Relaxed structures from a DFT study of these cases:
- Al on Zn's site with added H near the interface of amorphous HfO2 on amorphous InGaZn4O7
- Al on Zn's site near the interface of amorphous HfO2 on amorphous InGaZn4O7

They can include metastable forms and reference structures, such as a clean host or a free molecule. Learned potentials proposed many of the starting structures, and made any amorphous part.

A periodic cell (Ga11HHf40In11O157Zn44, charge +1), relaxed in r2SCAN:
264
Lattice="11 0 0 0 11 0 0 0 26.5684" pbc="T T T"
O 4.379 8.606 0.151
O 10.941 7.104 0.55
O 2.942 6.47 0.666
In 1.465 2.493 0.853
O 6.768 8.961 0.915
O 9.708 9.486 0.864
Zn 7.327 7.097 1.109
Zn 0.155 10.765 1.051
O 6.162 5.535 1.322
Zn 5.899 1.783 1.425
Zn 2.843 8.356 1.446
O 1.287 4.458 1.479
O 1.843 9.946 1.542
O 5.157 10.97 1.536
In 7.985 10.507 1.575
O 10.857 1.555 2.033
Zn 4.415 6.016 1.968
Zn 3.316 0.045 2.165
Zn 10.164 7.921 2.165
O 7.799 1.43 2.318
O 2.618 1.847 2.492
Zn 5.533 9.134 2.495
O 5.421 3.202 2.629
O 8.899 4.117 2.68
Zn 6.926 4.358 2.688
Ga 9.299 2.352 2.767
O 8.419 7.254 2.781
O 4.235 7.799 2.884
Zn 1.473 5.166 3.217
O 3.452 5.415 3.62
O 0.116 6.497 3.647
O 7.037 9.957 3.585
Zn 0.982 1.838 3.728
In 3.726 3.205 3.74
O 10.265 9.162 3.894
O 3.982 10.579 4.027
In 9.043 5.708 4.112
Zn 5.775 0.244 4.359
Zn 8.204 8.676 4.424
O 9.96 1.871 4.514
O 1.713 3.523 4.451
O 7.086 4.886 4.62
Ga 3.63 7.051 4.596
O 2.195 8.35 4.612
Zn 10.157 10.93 4.677
Ga 0.407 7.946 4.753
O 1.261 0.292 5.14
O 5.003 2.038 5.058
Ga 2.736 10.034 5.186
Zn 6.33 3.367 5.434
O 8.263 7.204 5.668
O 5.038 7.378 5.738
Zn 1.043 4.694 5.914
O 10.042 4.972 5.861
Zn 9.564 3.084 6.075
Zn 6.523 6.144 6.078
O 8.929 10.395 6.083
O 2.365 6.093 6.281
O 6.034 10.844 6.407
O 0.084 7.92 6.563
Ga 1.147 1.351 6.679
O 7.76 2.438 6.685
Ga 7.701 0.544 6.804
Zn 4.659 1.269 6.784
Zn 5.366 8.985 6.752
O 0.446 3.008 6.932
O 5.335 4.497 6.866
O 3.33 9.532 6.903
In 9.447 6.581 7.318
Zn 10.255 9.547 7.338
O 2.826 1.15 7.454
Zn 3.709 5.314 7.468
Zn 1.978 7.655 7.548
O 0.021 0.355 7.772
O 7.604 5.547 7.973
In 6.573 3.667 8.392
O 6.341 8.394 8.377
O 5.295 1.978 8.488
Ga 2.671 10.459 8.485
H 9.093 0.255 8.618
O 8.124 0.342 8.659
Zn 0.628 3.904 8.712
O 10.659 5.579 8.729
O 9.38 8.435 8.749
O 3.476 6.922 8.847
O 1.409 9.126 8.784
O 2.597 4.16 8.874
Zn 3.306 2.388 9.184
Ga 0.286 0.964 9.518
Zn 4.625 8.361 9.485
In 6.726 6.465 9.621
O 4.142 10.232 9.661
O 10.69 2.629 9.848
In 7.66 9.328 9.834
Zn 5.456 0.741 9.939
O 2.069 0.794 9.89
O 5.322 4.912 10.003
In 10.928 8.942 10.301
O 7.362 3.182 10.406
In 3.263 5.526 10.44
O 10.128 10.897 10.412
Zn 8.221 1.447 10.544
Ga 10.27 5.917 10.466
O 8.425 6.15 10.887
O 6.041 7.994 10.886
O 6.887 0.019 10.981
O 4.175 2.071 10.983
O 0.54 7.108 11.042
Zn 5.574 3.45 11.373
O 8.91 8.896 11.512
In 3.226 10.911 11.592
Zn 8.4 4.319 11.677
O 10.401 4.571 11.741
Zn 10.772 2.659 11.811
O 1.503 9.745 11.928
O 2.302 4.546 12.049
O 3.693 6.894 12.09
Zn 2.028 7.916 12.181
O 9.081 1.597 12.331
Zn 9.462 10.632 12.27
Zn 2.776 2.632 12.391
Zn 8.289 7.412 12.579
Ga 5.142 7.944 12.627
O 4.727 9.755 12.581
Zn 6.393 10.778 12.92
O 1.024 1.8 12.96
Zn 0.515 5.449 13.105
O 5.122 4.022 13.168
O 3.692 0.956 13.416
O 6.542 7.01 13.431
O 8.15 4.096 13.575
Zn 3.445 5.115 13.608
O 6.526 1.608 13.747
Zn 1.01 10.86 13.738
O 1.375 7.087 13.789
Ga 8.257 2.271 13.909
O 9.547 6.645 13.88
O 10.203 9.951 13.899
Zn 6.454 5.079 14.014
O 7.184 9.581 14.246
O 2.941 3.198 14.394
Zn 10.734 8.103 14.364
O 10.907 4.241 14.63
Zn 4.08 10.265 14.616
Hf 4.796 2.244 14.675
O 4.517 8.199 14.688
O 2.188 9.708 14.862
Hf 1.128 2.68 14.99
O 9.321 1.51 15.197
Hf 9.264 5.241 15.357
O 3.105 5.748 15.431
Hf 2.576 7.706 15.43
Hf 8.735 10.31 15.389
Hf 6.505 7.832 15.544
O 0.985 0.839 15.598
O 7.259 5.883 15.629
O 4.744 0.68 15.992
O 5.101 3.758 16.026
O 8.458 8.334 16.118
O 8.182 3.729 16.222
O 0.648 7.926 16.166
O 7.505 0.465 16.521
O 10.248 9.979 16.633
O 1.816 3.308 16.805
Hf 1.311 10.268 16.883
O 5.368 6.578 17.008
O 5.857 9.111 16.996
Hf 3.369 4.633 17.127
O 9.807 6.012 17.121
Hf 8.713 2.048 17.249
O 2.906 8.782 17.179
Hf 6.594 4.703 17.39
Hf 10.105 8.013 17.492
Hf 5.827 0.076 17.664
O 1.939 0.696 18.084
O 10.23 3.502 18.071
Hf 4.462 7.92 18.2
O 10.154 1.015 18.295
O 7.231 2.872 18.343
O 2.957 6.233 18.303
Hf 0.893 2.301 18.521
O 4.871 4.266 18.492
O 7.674 5.804 18.736
O 0.346 9.371 18.652
O 8.742 8.661 18.92
O 7.496 0.309 18.983
O 4.729 9.876 18.97
O 5.073 1.487 19.2
O 2.301 3.804 19.208
Hf 9.554 5.103 19.193
O 0.246 6.815 19.296
Hf 9.346 10.599 19.575
O 5.622 7.41 19.836
Hf 4.169 3.228 20.091
Hf 1.817 5.667 20.088
Hf 7.193 1.987 20.33
Hf 7.647 7.688 20.307
O 8.634 3.633 20.392
Hf 1.065 8.778 20.397
O 0.617 1.994 20.52
O 2.737 7.562 20.609
O 2.38 10.315 20.566
Hf 4.34 10.968 20.559
O 10.933 4.662 20.743
O 8.969 1.116 20.85
O 8.959 6.394 20.943
O 5.877 3.413 21.11
O 10.861 10.342 21.058
O 3.319 1.67 21.184
O 3.55 4.99 21.191
O 8.33 9.511 21.284
O 6.149 0.509 21.427
Hf 10 2.735 21.577
Hf 4.671 7.368 21.676
Hf 1.57 0.719 21.849
O 4.687 9.437 21.892
O 10.935 7.977 22.064
O 6.688 7.98 22.169
O 1.387 5.934 22.314
Hf 10.196 5.888 22.479
O 5.724 5.874 22.648
O 7.83 2.521 22.67
Hf 6.564 10.032 22.726
Hf 9.864 9.86 22.851
O 10.825 1.144 22.954
O 1.712 3.243 22.959
Hf 6.522 4.059 22.979
O 1.626 9.711 22.998
Hf 2.934 4.67 23.145
O 10.28 3.933 23.211
O 8.254 5.476 23.447
O 3.548 7.275 23.365
Hf 1.517 7.701 23.47
O 4.604 3.473 23.637
O 8.26 10.874 23.565
O 2.361 0.985 23.784
O 8.816 8.256 23.785
Hf 7.088 7.066 24.101
O 5.703 0.583 24.237
Hf 0.517 2.465 24.497
O 10.939 6.708 24.478
O 6.024 8.878 24.514
Hf 7.74 1.5 24.656
O 10.769 9.659 24.732
Hf 4.046 1.878 24.863
Zn 9.116 4.137 24.908
O 2.442 5.67 24.865
O 7.16 3.565 24.977
Hf 1.827 10.424 24.995
O 9.526 2.085 25.114
O 5.579 6.105 25.262
O 2.134 8.409 25.289
Hf 3.894 7.157 25.477
O 2.374 2.905 25.59
Hf 9.833 8.086 25.642
O 10.96 4.099 25.748
O 3.642 0.019 25.782
O 8.172 6.988 25.915
O 0.804 0.865 26.055
Hf 5.539 10.175 26.069
O 7.258 0.391 26.325
Zn 5.886 4.393 26.267
O 5.082 2.602 26.398
Hf 1.079 5.626 26.412

A periodic cell (Ga11HHf40In11O157Zn44, charge -1), relaxed in r2SCAN:
264
Lattice="11 0 0 0 11 0 0 0 26.5684" pbc="T T T"
O 4.388 8.597 0.12
O 10.942 7.082 0.521
O 2.949 6.452 0.649
In 1.474 2.489 0.849
O 6.764 8.96 0.921
O 9.723 9.459 0.863
Zn 0.148 10.767 1.049
Zn 7.308 7.094 1.077
O 6.164 5.533 1.29
Zn 5.888 1.782 1.436
O 1.87 9.947 1.428
O 1.278 4.455 1.466
Zn 2.871 8.345 1.46
O 5.16 10.966 1.507
In 8.001 10.498 1.569
O 10.849 1.551 2.005
Zn 4.424 5.993 1.97
Zn 3.316 0.042 2.155
Zn 10.175 7.878 2.153
O 7.787 1.433 2.28
O 2.62 1.838 2.479
Zn 5.52 9.152 2.516
O 5.38 3.241 2.557
O 8.89 4.121 2.629
Ga 9.287 2.358 2.743
Zn 6.911 4.358 2.683
O 8.417 7.206 2.733
O 4.241 7.785 2.862
Zn 1.463 5.17 3.211
O 3.445 5.404 3.587
O 0.104 6.53 3.596
O 7.069 9.96 3.576
Zn 0.973 1.841 3.713
In 3.73 3.208 3.746
O 10.197 9.161 3.927
O 4.01 10.556 3.998
In 9.058 5.67 4.105
Zn 8.128 8.534 4.28
Zn 5.802 0.258 4.366
O 1.7 3.526 4.426
O 9.943 1.881 4.483
O 2.187 8.353 4.536
O 7.087 4.897 4.594
Ga 3.616 7.015 4.613
Zn 10.132 10.937 4.607
Ga 0.399 7.959 4.741
O 5.044 2.058 5.021
O 1.266 0.283 5.089
Ga 2.749 10.017 5.161
Zn 6.362 3.392 5.475
O 8.295 7.203 5.636
O 5.083 7.399 5.668
O 10.072 4.971 5.846
Zn 1.07 4.702 5.91
Zn 9.572 3.083 6.087
Zn 6.541 6.149 6.101
O 2.453 6.086 6.211
O 9.091 10.767 6.318
O 6.025 10.844 6.364
Ga 1.226 1.38 6.615
O 0.168 7.851 6.557
Zn 5.395 8.97 6.737
Zn 4.678 1.336 6.764
O 7.758 2.502 6.755
H 9.773 0.216 6.901
O 0.469 3.005 6.917
O 5.36 4.507 6.873
O 3.289 9.457 6.89
Ga 7.572 0.631 7.01
In 9.47 6.581 7.321
O 2.868 1.11 7.4
Zn 3.715 5.263 7.484
Zn 2.104 7.653 7.513
Zn 10.68 9.4 7.63
O 0.097 0.356 7.711
O 7.635 5.563 7.946
O 6.389 8.375 8.345
In 6.597 3.677 8.427
O 5.248 2.009 8.511
Ga 2.703 10.465 8.476
Zn 0.652 3.894 8.709
O 10.696 5.572 8.73
O 7.696 0.322 8.796
O 3.493 6.928 8.843
O 9.476 8.377 8.796
O 1.393 9.139 8.798
O 2.619 4.151 8.878
Zn 3.344 2.373 9.222
Zn 4.682 8.366 9.437
Ga 0.257 0.957 9.48
In 6.761 6.473 9.609
O 4.202 10.248 9.62
Zn 5.748 0.557 9.688
O 2.06 0.779 9.839
O 10.684 2.625 9.832
In 7.771 9.366 9.784
O 5.342 4.92 10.037
O 7.372 3.163 10.442
In 3.282 5.529 10.447
O 10.126 10.895 10.411
Zn 8.262 1.408 10.457
Ga 10.306 5.93 10.461
In 10.985 8.96 10.469
O 8.456 6.152 10.893
O 6.076 8.02 10.86
O 4.09 2.105 11.059
O 0.604 7.084 11.095
O 6.942 10.994 11.14
Zn 5.575 3.394 11.372
O 8.966 8.885 11.535
In 3.338 10.996 11.551
Zn 8.425 4.303 11.658
O 10.42 4.577 11.744
Zn 10.775 2.658 11.792
O 1.597 9.779 11.942
O 2.284 4.608 12.092
O 3.749 6.868 12.148
Zn 2.124 7.945 12.207
O 9.09 1.636 12.323
Zn 9.363 10.668 12.265
Zn 2.747 2.688 12.399
Zn 8.311 7.393 12.556
Ga 5.2 7.96 12.551
O 4.711 9.74 12.614
O 1.024 1.83 12.985
Zn 6.376 10.795 12.972
Zn 0.586 5.47 13.068
O 5.152 4.019 13.193
O 6.555 7.048 13.439
O 3.717 0.945 13.484
O 8.19 4.134 13.593
Zn 3.502 5.151 13.609
Zn 1.039 10.885 13.71
O 6.548 1.629 13.819
O 1.394 7.143 13.802
Ga 8.272 2.301 13.889
O 9.553 6.688 13.904
O 10.206 9.999 13.887
Zn 6.483 5.106 13.988
Zn 10.751 8.149 14.34
O 7.154 9.601 14.313
O 2.955 3.224 14.402
O 10.941 4.29 14.649
Zn 4.08 10.271 14.625
Hf 4.805 2.252 14.69
O 4.514 8.233 14.781
O 2.176 9.744 14.902
Hf 1.14 2.711 14.99
O 9.319 1.546 15.205
Hf 9.282 5.269 15.344
O 3.11 5.77 15.445
Hf 2.582 7.727 15.442
Hf 8.742 10.342 15.383
Hf 6.506 7.858 15.543
O 0.978 0.88 15.626
O 7.262 5.908 15.629
O 4.762 0.703 16.041
O 5.104 3.777 16.057
O 8.47 8.359 16.125
O 8.197 3.772 16.25
O 0.644 7.96 16.175
O 7.531 0.478 16.553
O 10.243 10.014 16.636
O 1.841 3.325 16.819
Hf 1.304 10.287 16.877
O 5.372 6.569 17.031
O 5.885 9.107 17.039
Hf 3.393 4.646 17.123
O 9.813 6.032 17.134
Hf 8.73 2.077 17.238
O 2.891 8.787 17.216
Hf 6.6 4.724 17.385
Hf 10.091 8.039 17.47
Hf 5.844 0.078 17.677
O 1.951 0.698 18.099
O 10.252 3.52 18.071
Hf 4.466 7.931 18.2
O 10.157 1.037 18.304
O 7.239 2.869 18.346
O 2.967 6.232 18.325
Hf 0.911 2.306 18.516
O 4.885 4.277 18.514
O 0.317 9.396 18.658
O 7.681 5.824 18.756
O 8.74 8.664 18.921
O 7.496 0.293 19.014
O 4.726 9.883 18.982
O 5.083 1.49 19.215
O 2.312 3.795 19.232
Hf 9.567 5.113 19.188
O 0.279 6.838 19.322
Hf 9.36 10.602 19.569
O 5.623 7.412 19.835
Hf 4.184 3.225 20.091
Hf 1.836 5.666 20.09
Hf 7.207 1.985 20.329
Hf 7.652 7.675 20.291
O 8.648 3.636 20.387
Hf 1.064 8.766 20.379
O 0.632 1.989 20.518
O 2.745 7.564 20.628
O 2.389 10.306 20.573
Hf 4.348 10.967 20.57
O 10.945 4.663 20.733
O 8.985 1.117 20.851
O 8.977 6.399 20.942
O 5.891 3.41 21.113
O 10.874 10.338 21.058
O 3.329 1.664 21.198
O 3.571 4.997 21.197
O 8.344 9.509 21.285
O 6.159 0.509 21.433
Hf 10.017 2.736 21.565
Hf 4.68 7.363 21.672
Hf 1.576 0.71 21.849
O 4.7 9.432 21.898
O 10.954 7.976 22.054
O 6.701 7.974 22.155
O 1.399 5.923 22.31
Hf 10.21 5.887 22.477
O 5.745 5.871 22.633
O 7.84 2.52 22.664
Hf 6.589 10.025 22.714
Hf 9.878 9.856 22.845
O 10.829 1.14 22.946
O 1.72 3.228 22.947
Hf 6.536 4.055 22.978
O 1.636 9.709 23.014
Hf 2.94 4.654 23.139
O 10.291 3.931 23.199
O 8.268 5.469 23.441
O 3.566 7.269 23.366
Hf 1.537 7.696 23.455
O 4.615 3.467 23.627
O 8.277 10.875 23.555
O 2.349 0.976 23.793
O 8.833 8.246 23.765
Hf 7.097 7.063 24.085
O 5.719 0.58 24.223
Hf 0.53 2.446 24.492
O 10.948 6.704 24.453
O 6.063 8.88 24.501
Hf 7.746 1.491 24.653
O 10.768 9.662 24.735
Hf 4.056 1.864 24.846
O 2.449 5.652 24.85
Zn 9.131 4.126 24.898
O 7.176 3.562 24.973
Hf 1.836 10.407 25.019
O 9.534 2.079 25.104
O 5.589 6.093 25.239
O 2.13 8.382 25.283
Hf 3.899 7.136 25.476
O 2.392 2.899 25.583
Hf 9.844 8.078 25.628
O 10.974 4.09 25.727
O 3.662 0.007 25.757
O 8.176 6.992 25.895
O 0.805 0.866 26.042
Hf 5.556 10.166 26.063
O 7.294 0.353 26.297
Zn 5.898 4.376 26.267
O 5.109 2.573 26.366
Hf 1.092 5.613 26.402

A periodic cell (Ga11HHf40In11O157Zn44, charge -1), relaxed in r2SCAN:
264
Lattice="11 0 0 0 11 0 0 0 26.5684" pbc="T T T"
O 4.369 8.576 0.152
O 10.926 7.086 0.53
O 2.908 6.427 0.695
In 1.447 2.497 0.833
O 9.703 9.472 0.833
O 6.747 8.946 0.926
Zn 0.149 10.751 1.043
Zn 7.315 7.085 1.1
O 6.166 5.52 1.303
Zn 5.888 1.772 1.442
O 1.19 4.452 1.475
Zn 2.867 8.336 1.498
O 1.863 9.94 1.481
O 5.157 10.956 1.515
In 7.981 10.485 1.591
O 10.848 1.54 1.988
Zn 4.424 5.935 1.999
Zn 3.32 0.048 2.159
Zn 10.154 7.935 2.153
O 7.79 1.426 2.304
O 2.608 1.868 2.466
O 5.35 3.255 2.534
Zn 5.513 9.098 2.538
O 8.89 4.11 2.624
Zn 6.915 4.325 2.688
O 8.415 7.242 2.748
Ga 9.298 2.348 2.761
O 4.232 7.712 2.896
Zn 1.519 5.46 3.005
O 3.354 5.318 3.614
O 0.103 6.585 3.57
O 7.051 9.922 3.568
Zn 1 1.713 3.664
In 3.773 3.126 3.805
O 10.232 9.201 3.887
O 4.014 10.561 3.998
In 9.05 5.693 4.075
Zn 5.834 0.218 4.384
Zn 8.21 8.629 4.385
O 10.011 1.907 4.485
O 2.198 8.344 4.541
O 7.105 4.875 4.595
Ga 3.589 6.973 4.667
Ga 0.399 8.003 4.737
Zn 10.176 10.951 4.753
O 5.157 2.015 5.022
O 1.976 3.016 4.952
O 1.276 0.247 5.128
Ga 2.756 10.013 5.166
Zn 6.445 3.356 5.503
O 8.307 7.188 5.639
O 5.078 7.351 5.687
O 10.127 4.985 5.774
Zn 1.102 4.674 5.888
Zn 9.582 3.115 6.077
Zn 6.56 6.127 6.099
O 2.451 6.083 6.195
O 9.049 10.463 6.231
Ga 1.501 1.72 6.353
O 6.065 10.806 6.384
O 0.148 7.905 6.549
O 7.828 2.417 6.746
Zn 5.407 8.95 6.718
Zn 4.776 1.308 6.779
O 5.381 4.49 6.876
O 3.333 9.461 6.876
Ga 7.716 0.493 6.954
O 0.395 3.038 7.013
In 9.499 6.585 7.305
H 10.297 0.992 7.414
O 2.925 1.146 7.353
Zn 10.366 9.535 7.429
Zn 3.743 5.3 7.482
Zn 2.025 7.713 7.517
O 0.087 0.508 7.696
O 7.675 5.536 7.937
O 6.386 8.338 8.331
In 6.646 3.655 8.417
Ga 2.721 10.509 8.412
O 5.275 2.022 8.527
Zn 0.669 3.941 8.748
O 10.715 5.617 8.736
O 1.32 9.284 8.67
O 7.736 0.295 8.775
O 3.44 6.962 8.825
O 9.453 8.398 8.773
O 2.64 4.177 8.872
Zn 3.391 2.413 9.215
Zn 4.671 8.368 9.408
Ga 0.332 1.017 9.524
Zn 5.787 0.534 9.633
In 6.769 6.469 9.582
O 4.211 10.259 9.582
O 2.121 0.827 9.799
In 7.75 9.352 9.79
O 10.714 2.666 9.874
O 5.344 4.938 10.03
In 10.985 8.993 10.331
Zn 8.283 1.4 10.445
O 7.394 3.168 10.442
In 3.285 5.558 10.442
O 10.168 10.943 10.398
Ga 10.313 5.977 10.467
O 6.074 8.027 10.838
O 8.458 6.177 10.885
O 0.619 7.152 11.038
O 6.944 0.006 11.121
O 4.095 2.137 11.069
Zn 5.588 3.41 11.362
In 3.378 0.02 11.524
O 8.984 8.909 11.513
Zn 8.435 4.329 11.649
Zn 10.767 2.7 11.825
O 10.43 4.627 11.752
O 1.623 9.833 11.909
O 2.29 4.631 12.093
O 3.738 6.903 12.134
Zn 2.105 7.99 12.177
Zn 9.424 10.675 12.246
O 9.099 1.641 12.319
Zn 2.749 2.708 12.399
Zn 8.321 7.425 12.545
Ga 5.204 7.974 12.528
O 4.731 9.758 12.606
O 1.028 1.857 12.993
Zn 6.398 10.806 12.957
Zn 0.609 5.479 13.081
O 5.16 4.037 13.188
O 6.56 7.067 13.423
O 3.719 0.958 13.481
O 8.2 4.145 13.586
Zn 3.514 5.166 13.605
Zn 1.068 10.903 13.685
O 6.552 1.638 13.812
O 1.394 7.169 13.778
Ga 8.275 2.31 13.876
O 9.546 6.709 13.905
O 10.225 10.018 13.886
Zn 6.494 5.126 13.973
Zn 10.752 8.165 14.325
O 7.164 9.613 14.307
O 2.963 3.239 14.405
Zn 4.089 10.284 14.609
Hf 4.81 2.26 14.684
O 10.948 4.306 14.654
O 4.519 8.248 14.777
O 2.182 9.764 14.896
Hf 1.15 2.726 14.998
O 9.316 1.56 15.2
Hf 9.283 5.286 15.339
O 3.106 5.787 15.439
Hf 2.584 7.746 15.422
Hf 8.751 10.359 15.374
Hf 6.51 7.873 15.53
O 0.979 0.897 15.632
O 7.261 5.922 15.622
O 4.772 0.712 16.036
O 5.107 3.787 16.054
O 8.474 8.373 16.12
O 0.644 7.971 16.163
O 8.2 3.789 16.251
O 7.541 0.48 16.559
O 10.244 10.028 16.636
O 1.851 3.339 16.829
Hf 1.305 10.294 16.871
O 5.365 6.561 17.029
O 5.889 9.105 17.036
Hf 3.4 4.664 17.117
O 9.812 6.042 17.136
Hf 8.736 2.089 17.229
O 2.892 8.783 17.207
Hf 6.598 4.725 17.379
Hf 10.088 8.049 17.459
Hf 5.847 0.076 17.673
O 1.949 0.701 18.102
O 10.256 3.527 18.068
Hf 4.465 7.927 18.194
O 10.147 1.044 18.311
O 7.235 2.857 18.337
O 2.97 6.231 18.344
Hf 0.911 2.309 18.518
O 4.883 4.27 18.515
O 0.318 9.393 18.652
O 7.677 5.819 18.757
O 8.743 8.653 18.925
O 7.484 0.271 19.023
O 4.722 9.879 18.974
O 5.084 1.485 19.219
Hf 9.562 5.113 19.19
O 2.304 3.788 19.254
O 0.283 6.836 19.34
Hf 9.355 10.597 19.564
O 5.613 7.409 19.842
Hf 4.181 3.219 20.089
Hf 1.833 5.658 20.105
Hf 7.198 1.972 20.323
Hf 7.644 7.671 20.296
O 8.643 3.623 20.378
Hf 1.053 8.751 20.377
O 0.621 1.98 20.519
O 2.381 10.295 20.561
Hf 4.342 10.955 20.566
O 10.934 4.659 20.741
O 2.731 7.554 20.659
O 8.975 1.102 20.855
O 8.967 6.391 20.948
O 5.888 3.399 21.115
O 10.866 10.321 21.059
O 3.322 1.653 21.192
O 3.575 4.995 21.207
O 8.333 9.496 21.288
O 6.149 0.5 21.438
Hf 10.004 2.724 21.565
Hf 4.671 7.347 21.681
Hf 1.571 0.695 21.839
O 4.688 9.421 21.899
O 10.946 7.963 22.065
O 6.689 7.963 22.164
O 1.393 5.907 22.327
Hf 10.202 5.876 22.481
O 5.741 5.857 22.649
O 7.841 2.509 22.668
Hf 6.568 10.016 22.724
Hf 9.858 9.84 22.838
O 10.826 1.124 22.942
O 1.721 3.223 22.951
Hf 6.532 4.039 22.98
O 1.659 9.692 23.006
Hf 2.944 4.646 23.148
O 10.288 3.915 23.201
O 8.263 5.455 23.449
O 3.564 7.247 23.386
Hf 1.536 7.689 23.455
O 4.612 3.449 23.631
O 8.264 10.857 23.564
O 2.344 0.968 23.787
O 8.825 8.226 23.768
Hf 7.083 7.048 24.095
O 5.711 0.563 24.226
Hf 0.528 2.424 24.48
O 10.95 6.683 24.476
O 6.048 8.864 24.514
Hf 7.738 1.474 24.663
O 10.774 9.636 24.713
Hf 4.054 1.847 24.85
Zn 9.121 4.102 24.892
O 2.45 5.628 24.873
O 7.168 3.546 24.978
Hf 1.834 10.394 25.004
O 9.53 2.058 25.1
O 5.573 6.082 25.256
O 2.124 8.367 25.29
Hf 3.88 7.115 25.504
O 2.386 2.883 25.584
Hf 9.829 8.075 25.632
O 10.965 4.064 25.728
O 3.653 10.986 25.759
O 8.164 6.984 25.903
O 0.803 0.845 26.033
Hf 5.546 10.145 26.081
O 7.279 0.346 26.312
Zn 5.896 4.363 26.276
O 5.107 2.558 26.366
Hf 1.048 5.614 26.371
